Relaxed structures: P6/mmm YSi2(10-10) on Pm-3m LiTl(110)

6 cells of YSi2(10-10) on 6 of LiTl(110), with [1-210] along [1-12]; the film is strained by +3.3% and −0.4% in the plane and −1.8% along its normal. The learned potential PET-MAD placed the film on the substrate, for up to three pairs of terminations. DFT then relaxed up to 6 Å on each side of the interface, with the rest of the substrate held and the rest of the film rigid, and the same atoms of each slab alone.

The interface (30 Li, 48 Si, 30 Tl and 24 Y atoms), relaxed in r2SCAN+rVV10:
132
Lattice="6.8595 4.8504 0 -6.8595 9.7008 0 0 0 38.4" pbc="T T F"
Li -0.012 4.851 7.029
Li 3.418 4.852 7.029
Li 6.848 4.851 7.029
Li -3.442 9.702 7.029
Li -0.012 9.702 7.029
Li 3.418 9.702 7.029
Tl 1.703 2.427 7.139
Tl -1.726 7.277 7.139
Tl 1.703 7.277 7.139
Tl 5.133 7.277 7.139
Tl -1.726 12.128 7.139
Tl 1.703 12.128 7.139
Tl -1.723 4.855 9.405
Tl 1.706 4.855 9.405
Tl 5.136 4.855 9.405
Tl -5.153 9.705 9.405
Tl -1.723 9.705 9.405
Tl 1.707 9.705 9.405
Li -0.007 2.429 9.593
Li 3.423 2.429 9.593
Li -3.436 7.279 9.593
Li -0.007 7.279 9.593
Li 3.423 7.279 9.593
Li -0.007 12.13 9.593
Li 0 0 11.893
Tl -1.715 2.425 11.893
Tl 1.715 2.425 11.893
Li -3.43 4.85 11.893
Li 0 4.85 11.893
Li 3.43 4.85 11.893
Tl -5.145 7.276 11.893
Tl -1.715 7.276 11.893
Tl 1.715 7.276 11.893
Li -3.43 9.701 11.893
Li 0 9.701 11.893
Tl -1.715 12.126 11.893
Li -0.02 2.362 14.244
Li 3.338 2.37 14.16
Tl -1.788 9.609 14.177
Tl 1.758 4.907 14.333
Li 0.191 7.356 14.305
Tl 1.782 9.793 14.257
Li -0.051 12.093 14.282
Tl 5.09 4.746 14.355
Tl -1.568 4.844 14.373
Li -3.377 7.238 14.375
Li 3.442 7.332 14.399
Tl -5.184 9.692 14.423
Li -0.231 9.844 16.429
Tl -2.035 11.825 16.506
Tl -1.332 7.367 16.574
Tl 1.588 2.574 16.669
Tl 1.579 11.918 16.69
Tl 5.165 7.22 16.753
Li -3.66 9.359 16.945
Li 3.656 4.757 17.002
Li -2.76 5.1 16.984
Tl 1.848 8.105 16.958
Li 0.775 5.335 17.111
Li -0.131 14.321 17.051
Si -3.105 7.255 18.705
Si -0.793 4.131 18.772
Si 2.74 6.343 18.819
Si 0.406 9.809 18.838
Si -5.244 10.481 18.789
Si -1.869 13.092 18.855
Y 2.107 3.65 19.927
Y 5.568 6.098 19.938
Y -0.17 6.915 19.915
Y -2.421 10.147 19.909
Y 0.963 12.583 19.93
Y 3.237 9.3 19.983
Si -3.014 7.31 21.035
Si -0.753 4.054 21.064
Si 2.662 6.492 21.099
Si 0.417 9.724 21.097
Si -5.306 10.555 21.072
Si -1.873 12.957 21.118
Si 0.94 5.277 22.122
Si 4.404 7.701 22.127
Si -1.313 8.506 22.118
Si 2.13 10.962 22.124
Si -3.592 11.735 22.124
Si -0.148 14.182 22.133
Y 0.406 2.455 23.318
Y 3.821 4.872 23.327
Y -1.891 5.688 23.318
Y 1.545 8.108 23.32
Y -4.161 8.914 23.313
Y -0.738 11.335 23.319
Si 0.974 5.278 24.429
Si 4.404 7.704 24.429
Si -1.313 8.512 24.429
Si 2.117 10.937 24.429
Si -3.599 11.745 24.429
Si -0.169 14.171 24.429
Si -0.741 4.065 25.545
Si 2.689 6.49 25.545
Si -3.028 7.299 25.545
Si 0.402 9.724 25.545
Si -5.314 10.532 25.545
Si -1.884 12.957 25.545
Y 2.115 3.658 26.668
Y 5.544 6.083 26.668
Y -0.172 6.891 26.668
Y 3.258 9.317 26.668
Y -2.458 10.125 26.668
Y 0.971 12.55 26.668
Si -0.741 4.059 27.863
Si 2.689 6.485 27.863
Si -3.027 7.293 27.863
Si 0.402 9.718 27.863
Si -5.314 10.527 27.863
Si -1.884 12.952 27.863
Si 0.973 5.281 29.014
Si 4.403 7.706 29.014
Si -1.313 8.514 29.014
Si 2.117 10.94 29.014
Si -3.6 11.748 29.014
Si -0.17 14.173 29.014
Y 0.407 2.445 30.229
Y 3.836 4.87 30.229
Y -1.88 5.679 30.229
Y 1.55 8.104 30.229
Y -4.167 8.912 30.229
Y -0.737 11.337 30.229
Si 0.977 5.271 31.289
Si 4.407 7.696 31.289
Si -1.31 8.505 31.289
Si 2.12 10.93 31.289
Si -3.596 11.738 31.289
Si -0.166 14.164 31.289

The strained slab of P6/mmm YSi2(10-10) alone (48 Si and 24 Y atoms), relaxed in r2SCAN+rVV10:
72
Lattice="6.8595 4.8504 0 -6.8595 9.7008 0 0 0 25.92" pbc="T T F"
Si -0.749 4.073 6.741
Si 2.681 6.499 6.741
Si -3.036 7.307 6.741
Si 0.394 9.732 6.741
Si -5.322 10.541 6.741
Si -1.892 12.966 6.741
Y 2.109 3.67 7.819
Y 5.538 6.095 7.819
Y -0.178 6.903 7.819
Y 3.252 9.328 7.819
Y -2.464 10.137 7.819
Y 0.966 12.562 7.819
Si -0.75 4.074 9.009
Si 2.68 6.499 9.009
Si -3.037 7.308 9.009
Si 0.393 9.733 9.009
Si -5.323 10.541 9.009
Si -1.893 12.967 9.009
Si 0.966 5.286 10.107
Si 4.395 7.711 10.107
Si -1.321 8.519 10.107
Si 2.109 10.944 10.107
Si -3.607 11.753 10.107
Si -0.178 14.178 10.107
Y 0.394 2.457 11.299
Y 3.823 4.882 11.299
Y -1.893 5.69 11.299
Y 1.537 8.116 11.299
Y -4.179 8.924 11.299
Y -0.749 11.349 11.299
Si 0.966 5.288 12.405
Si 4.396 7.713 12.405
Si -1.321 8.521 12.405
Si 2.109 10.946 12.405
Si -3.607 11.755 12.405
Si -0.178 14.18 12.405
Si -0.749 4.074 13.521
Si 2.681 6.499 13.521
Si -3.036 7.308 13.521
Si 0.394 9.733 13.521
Si -5.322 10.541 13.521
Si -1.892 12.967 13.521
Y 2.107 3.667 14.644
Y 5.536 6.092 14.644
Y -0.18 6.901 14.644
Y 3.25 9.326 14.644
Y -2.467 10.134 14.644
Y 0.963 12.56 14.644
Si -0.749 4.069 15.839
Si 2.681 6.494 15.839
Si -3.035 7.302 15.839
Si 0.394 9.727 15.839
Si -5.322 10.536 15.839
Si -1.892 12.961 15.839
Si 0.965 5.29 16.989
Si 4.395 7.715 16.989
Si -1.321 8.524 16.989
Si 2.108 10.949 16.989
Si -3.608 11.757 16.989
Si -0.178 14.182 16.989
Y 0.398 2.454 18.204
Y 3.828 4.879 18.204
Y -1.888 5.688 18.204
Y 1.542 8.113 18.204
Y -4.175 8.921 18.204
Y -0.745 11.347 18.204
Si 0.969 5.28 19.265
Si 4.399 7.706 19.265
Si -1.318 8.514 19.265
Si 2.112 10.939 19.265
Si -3.604 11.748 19.265
Si -0.175 14.173 19.265
